Relaxed structures from a DFT study of CH3C(C)O adsorbed on Co(0001)

They can include metastable forms and reference structures, such as a clean host or a free molecule. Learned potentials proposed many of the starting structures, and made any amorphous part.

A slab (C3Co64H3O, net moment 102.7 μB), relaxed in rev-vdW-DF2 with the first 32 atoms held:
71
Lattice="9.913 0 0 -4.9565 8.5849 0 0 0 25" pbc="T T F"
Co 0 1.431 6
Co 2.478 1.431 6
Co 4.957 1.431 6
Co 7.435 1.431 6
Co -1.239 3.577 6
Co 1.239 3.577 6
Co 3.717 3.577 6
Co 6.196 3.577 6
Co -2.478 5.723 6
Co 0 5.723 6
Co 2.478 5.723 6
Co 4.957 5.723 6
Co -3.717 7.87 6
Co -1.239 7.87 6
Co 1.239 7.87 6
Co 3.717 7.87 6
Co 1.239 0.715 8.001
Co 3.717 0.715 8.001
Co 6.196 0.715 8.001
Co 8.674 0.715 8.001
Co 0 2.862 8.001
Co 2.478 2.862 8.001
Co 4.957 2.862 8.001
Co 7.435 2.862 8.001
Co -1.239 5.008 8.001
Co 1.239 5.008 8.001
Co 3.717 5.008 8.001
Co 6.196 5.008 8.001
Co -2.478 7.154 8.001
Co 0 7.154 8.001
Co 2.478 7.154 8.001
Co 4.957 7.154 8.001
Co 0.008 1.431 10.038
Co 2.491 1.437 10.044
Co 4.953 1.41 10.01
Co 7.435 1.429 10.029
Co -1.229 3.573 10.037
Co 3.721 3.573 10.016
Co -0.004 5.719 10.037
Co 2.473 5.723 10.017
Co -3.707 7.873 10.034
Co -1.238 7.858 10.039
Co 1.242 7.865 10.035
Co 3.722 7.864 10.032
Co 1.258 3.571 10.053
Co 6.204 3.595 10.056
Co -2.489 5.708 10.057
Co 4.985 5.717 10.062
Co 1.254 0.734 11.975
Co 3.723 0.686 11.979
Co 6.202 0.708 11.968
Co 8.678 0.719 11.972
Co 5 2.797 11.964
Co 7.446 2.848 11.97
Co 0.019 2.862 11.983
Co -1.239 4.998 11.98
Co 1.219 5.017 11.976
Co 3.69 5.078 11.957
Co 0.004 7.149 11.979
Co -2.478 7.158 11.974
Co 2.474 7.158 11.968
Co 4.955 7.19 11.967
Co 2.477 2.854 12.093
Co 6.205 4.998 12.173
C 3.813 3.612 13.157
O 5.525 5.003 14.004
C 4.296 4.558 14.119
H 2.484 4.625 15.279
C 3.527 4.962 15.338
H 3.562 6.054 15.465
H 4.003 4.506 16.221

A slab (C3Co64H3O, net moment 103.2 μB), relaxed in rev-vdW-DF2 with the first 32 atoms held:
71
Lattice="9.913 0 0 -4.9565 8.5849 0 0 0 25" pbc="T T F"
Co 0 1.431 6
Co 2.478 1.431 6
Co 4.957 1.431 6
Co 7.435 1.431 6
Co -1.239 3.577 6
Co 1.239 3.577 6
Co 3.717 3.577 6
Co 6.196 3.577 6
Co -2.478 5.723 6
Co 0 5.723 6
Co 2.478 5.723 6
Co 4.957 5.723 6
Co -3.717 7.87 6
Co -1.239 7.87 6
Co 1.239 7.87 6
Co 3.717 7.87 6
Co 1.239 0.715 8.001
Co 3.717 0.715 8.001
Co 6.196 0.715 8.001
Co 8.674 0.715 8.001
Co 0 2.862 8.001
Co 2.478 2.862 8.001
Co 4.957 2.862 8.001
Co 7.435 2.862 8.001
Co -1.239 5.008 8.001
Co 1.239 5.008 8.001
Co 3.717 5.008 8.001
Co 6.196 5.008 8.001
Co -2.478 7.154 8.001
Co 0 7.154 8.001
Co 2.478 7.154 8.001
Co 4.957 7.154 8.001
Co 0.007 1.427 10.037
Co 2.481 1.42 10.032
Co 7.445 1.418 10.034
Co -1.232 3.575 10.028
Co 1.246 3.576 10.027
Co 3.733 3.559 10.038
Co 6.193 3.557 10.037
Co -2.458 5.736 10.004
Co 0.006 5.724 10.038
Co 2.472 5.737 10.007
Co -1.231 7.879 10.037
Co 1.245 7.879 10.04
Co 4.963 1.438 10.051
Co 4.962 5.742 10.057
Co -3.731 7.854 10.062
Co 3.745 7.855 10.063
Co 6.281 4.967 11.949
Co 1.241 0.707 11.972
Co 3.73 0.736 11.983
Co 6.194 0.735 11.988
Co 8.681 0.71 11.975
Co 2.462 2.836 11.973
Co 7.459 2.837 11.972
Co 0.005 2.86 11.971
Co -1.225 5.003 11.969
Co 1.235 5.003 11.967
Co 3.641 4.964 11.952
Co -2.453 7.154 11.959
Co 0.004 7.159 11.982
Co 2.462 7.156 11.96
Co 4.96 2.913 12.143
Co 4.962 7.148 12.184
C 4.968 4.511 13.203
O 4.949 6.65 14.127
C 4.926 5.381 14.335
C 4.864 4.881 15.743
H 4.754 3.79 15.771
H 5.789 5.168 16.268
H 4.024 5.359 16.268

A slab (C3Co64H3O, net moment 102.9 μB), relaxed in rev-vdW-DF2 with the first 32 atoms held:
71
Lattice="9.913 0 0 -4.9565 8.5849 0 0 0 25" pbc="T T F"
Co 0 1.431 6
Co 2.478 1.431 6
Co 4.957 1.431 6
Co 7.435 1.431 6
Co -1.239 3.577 6
Co 1.239 3.577 6
Co 3.717 3.577 6
Co 6.196 3.577 6
Co -2.478 5.723 6
Co 0 5.723 6
Co 2.478 5.723 6
Co 4.957 5.723 6
Co -3.717 7.87 6
Co -1.239 7.87 6
Co 1.239 7.87 6
Co 3.717 7.87 6
Co 1.239 0.715 8.001
Co 3.717 0.715 8.001
Co 6.196 0.715 8.001
Co 8.674 0.715 8.001
Co 0 2.862 8.001
Co 2.478 2.862 8.001
Co 4.957 2.862 8.001
Co 7.435 2.862 8.001
Co -1.239 5.008 8.001
Co 1.239 5.008 8.001
Co 3.717 5.008 8.001
Co 6.196 5.008 8.001
Co -2.478 7.154 8.001
Co 0 7.154 8.001
Co 2.478 7.154 8.001
Co 4.957 7.154 8.001
Co 7.443 1.43 10.03
Co -1.237 3.587 10.018
Co 1.238 3.579 10.019
Co 3.742 3.59 9.995
Co 6.207 3.575 10.031
Co -2.473 5.724 10.037
Co 0.008 5.714 10.047
Co 4.968 5.733 10.031
Co -3.71 7.88 10.048
Co 1.246 7.863 10.04
Co 3.717 7.864 10.037
Co 0.017 1.422 10.058
Co 2.485 1.413 10.053
Co 4.951 1.42 10.052
Co 2.471 5.709 10.052
Co -1.231 7.872 10.058
Co 2.577 2.892 11.915
Co 6.194 0.709 11.976
Co 8.661 0.708 11.973
Co -0.058 2.841 11.999
Co 4.99 2.869 11.957
Co 7.442 2.855 11.971
Co -1.253 5.01 11.982
Co 3.747 5.027 11.961
Co 6.196 5.002 11.973
Co -2.471 7.117 11.972
Co 0.013 7.137 11.982
Co 2.474 7.135 11.984
Co 4.955 7.16 11.975
Co 1.208 0.689 12.075
Co 3.728 0.692 12.066
Co 1.239 5.003 12.102
C 1.242 3.448 13.177
O 2.156 1.302 13.702
C 2.144 2.637 13.937
H 3.955 2.667 15.088
C 2.947 3.107 15.107
H 3.02 4.202 15.116
H 2.451 2.776 16.035

A slab (C3Co64H3O, net moment 102.9 μB), relaxed in rev-vdW-DF2 with the first 32 atoms held:
71
Lattice="9.913 0 0 -4.9565 8.5849 0 0 0 25" pbc="T T F"
Co 0 1.431 6
Co 2.478 1.431 6
Co 4.957 1.431 6
Co 7.435 1.431 6
Co -1.239 3.577 6
Co 1.239 3.577 6
Co 3.717 3.577 6
Co 6.196 3.577 6
Co -2.478 5.723 6
Co 0 5.723 6
Co 2.478 5.723 6
Co 4.957 5.723 6
Co -3.717 7.87 6
Co -1.239 7.87 6
Co 1.239 7.87 6
Co 3.717 7.87 6
Co 1.239 0.715 8.001
Co 3.717 0.715 8.001
Co 6.196 0.715 8.001
Co 8.674 0.715 8.001
Co 0 2.862 8.001
Co 2.478 2.862 8.001
Co 4.957 2.862 8.001
Co 7.435 2.862 8.001
Co -1.239 5.008 8.001
Co 1.239 5.008 8.001
Co 3.717 5.008 8.001
Co 6.196 5.008 8.001
Co -2.478 7.154 8.001
Co 0 7.154 8.001
Co 2.478 7.154 8.001
Co 4.957 7.154 8.001
Co 0.004 1.429 10.039
Co 2.489 1.429 10.029
Co 4.971 1.409 10.006
Co 1.239 3.574 10.036
Co 6.207 3.571 10.018
Co -2.452 5.722 10.008
Co 0.016 5.72 10.039
Co -3.71 7.863 10.029
Co -1.229 7.864 10.034
Co 1.25 7.857 10.04
Co 3.719 7.872 10.036
Co 7.437 1.439 10.052
Co -1.245 3.571 10.053
Co 3.718 3.597 10.061
Co 2.503 5.709 10.064
Co 4.939 5.714 10.061
Co 4.918 2.793 11.948
Co 6.238 5.078 11.946
Co 1.241 0.715 11.976
Co 3.72 0.708 11.963
Co 6.2 0.686 11.98
Co 8.667 0.733 11.982
Co 2.462 2.844 11.969
Co -0.017 2.86 11.983
Co -1.21 5.019 11.98
Co 1.245 4.996 11.981
Co -2.469 7.157 11.963
Co 0.006 7.151 11.981
Co 2.491 7.156 11.98
Co 4.964 7.181 11.967
Co 7.436 2.861 12.109
Co 3.725 5.001 12.177
C 6.075 3.646 13.156
O 4.25 4.759 14.116
C 5.371 4.16 14.298
H 6.976 3.869 15.695
C 5.886 3.996 15.692
H 5.436 3.089 16.128
H 5.591 4.854 16.31

A slab (C3Co64H3O, net moment 103.2 μB), relaxed in rev-vdW-DF2 with the first 32 atoms held:
71
Lattice="9.913 0 0 -4.9565 8.5849 0 0 0 25" pbc="T T F"
Co 0 1.431 6
Co 2.478 1.431 6
Co 4.957 1.431 6
Co 7.435 1.431 6
Co -1.239 3.577 6
Co 1.239 3.577 6
Co 3.717 3.577 6
Co 6.196 3.577 6
Co -2.478 5.723 6
Co 0 5.723 6
Co 2.478 5.723 6
Co 4.957 5.723 6
Co -3.717 7.87 6
Co -1.239 7.87 6
Co 1.239 7.87 6
Co 3.717 7.87 6
Co 1.239 0.715 8.001
Co 3.717 0.715 8.001
Co 6.196 0.715 8.001
Co 8.674 0.715 8.001
Co 0 2.862 8.001
Co 2.478 2.862 8.001
Co 4.957 2.862 8.001
Co 7.435 2.862 8.001
Co -1.239 5.008 8.001
Co 1.239 5.008 8.001
Co 3.717 5.008 8.001
Co 6.196 5.008 8.001
Co -2.478 7.154 8.001
Co 0 7.154 8.001
Co 2.478 7.154 8.001
Co 4.957 7.154 8.001
Co 0.008 1.43 10.027
Co 2.494 1.414 10.036
Co 4.954 1.411 10.039
Co 7.442 1.429 10.028
Co -1.233 3.578 10.038
Co 1.233 3.591 10.006
Co 6.215 3.589 10.004
Co -2.469 5.732 10.037
Co 0.007 5.733 10.04
Co -3.714 7.859 10.031
Co 1.249 7.857 10.034
Co 3.724 7.866 10.037
Co 3.722 3.596 10.057
Co 2.505 5.709 10.063
Co 4.942 5.708 10.061
Co -1.231 7.876 10.051
Co 5.044 2.821 11.948
Co 1.225 0.691 11.972
Co 6.221 0.69 11.974
Co 8.679 0.713 11.971
Co 2.406 2.818 11.956
Co -0.002 2.857 11.968
Co 7.451 2.856 11.969
Co -1.232 5.012 11.981
Co 1.227 5.007 11.963
Co 6.224 5.011 11.956
Co 2.486 7.148 11.976
Co 4.959 7.147 11.972
Co -2.464 7.175 11.983
Co 0.001 7.173 11.988
Co 3.72 0.764 12.142
Co 3.721 5.002 12.184
C 3.723 2.359 13.204
O 3.828 4.501 14.118
C 3.9 3.231 14.32
H 4.257 1.645 15.727
C 4.155 2.737 15.707
H 5.069 3.205 16.103
H 3.32 3.039 16.359
